Relaxed crystal structures

CuMnTe4O10 (P42/nbc), relaxed in r2SCAN+U:
{"group": "P4_2/nbc", "origin": 2, "cell": {"a": 8.799, "c": 12.725}, "sites": [["Cu", "4c", 0.25, 0.25, 0.25], ["Mn", "4a", 0.25, 0.25, 0], ["Te", "16k", 0.0378, 0.5703, 0.1174], ["O", "8j", 0.5477, 0.5477, 0.25], ["O", "16k", 0.0215, 0.1214, 0.9515], ["O", "16k", 0.1152, 0.1705, 0.3619]]}

MgMn2O(PO4)2 (Pnma), relaxed in r2SCAN+U:
{"group": "Pnma", "cell": {"a": 14.216, "b": 6.166, "c": 7.303}, "sites": [["Mg", "4c", 0.2248, 0.25, 0.1404], ["Mn", "4a", 0, 0, 0], ["Mn", "4c", 0.1173, 0.25, 0.6446], ["P", "4c", 0.3033, 0.25, 0.5854], ["P", "4c", 0.4277, 0.25, 0.1186], ["O", "4c", -0.0008, 0.25, 0.5331], ["O", "4c", 0.0452, 0.25, 0.8795], ["O", "4c", 0.2408, 0.25, 0.4149], ["O", "4c", 0.2362, 0.25, 0.756], ["O", "4c", 0.4764, 0.25, 0.3059], ["O", "8d", 0.1419, 0.5596, 0.6044], ["O", "8d", 0.1391, 0.5377, 0.0976]]}

CaMn3(P2O7)2 (P21/c), relaxed in r2SCAN+U:
{"group": "P2_1/c", "cell": {"a": 7.589, "b": 7.719, "c": 9.598, "beta": 111.56}, "sites": [["Ca", "2a", 0, 0, 0], ["Mn", "2b", 0.5, 0, 0], ["Mn", "4e", 0.3071, 0.1198, 0.4682], ["P", "4e", 0.1002, 0.0705, 0.706], ["P", "4e", 0.3707, 0.7054, 0.1898], ["O", "4e", 0.097, 0.5297, 0.799], ["O", "4e", 0.119, 0.1992, 0.5934], ["O", "4e", 0.1735, 0.6142, 0.1724], ["O", "4e", 0.2257, 0.1188, 0.8685], ["O", "4e", 0.3149, 0.6246, 0.6062], ["O", "4e", 0.4655, 0.5845, 0.113], ["O", "4e", 0.4802, 0.7173, 0.3573]]}

Zn2MnGeO6 (R3), relaxed in r2SCAN+U:
{"group": "R3", "cell": {"a": 4.965, "c": 13.8}, "sites": [["Zn", "3a", 0, 0, 0.134], ["Zn", "3a", 0, 0, 0.8675], ["Mn", "3a", 0, 0, 0.3434], ["Ge", "3a", 0, 0, 0.6587], ["O", "9b", 0.0134, 0.3744, 0.9252], ["O", "9b", 0.9834, 0.623, 0.0785]]}
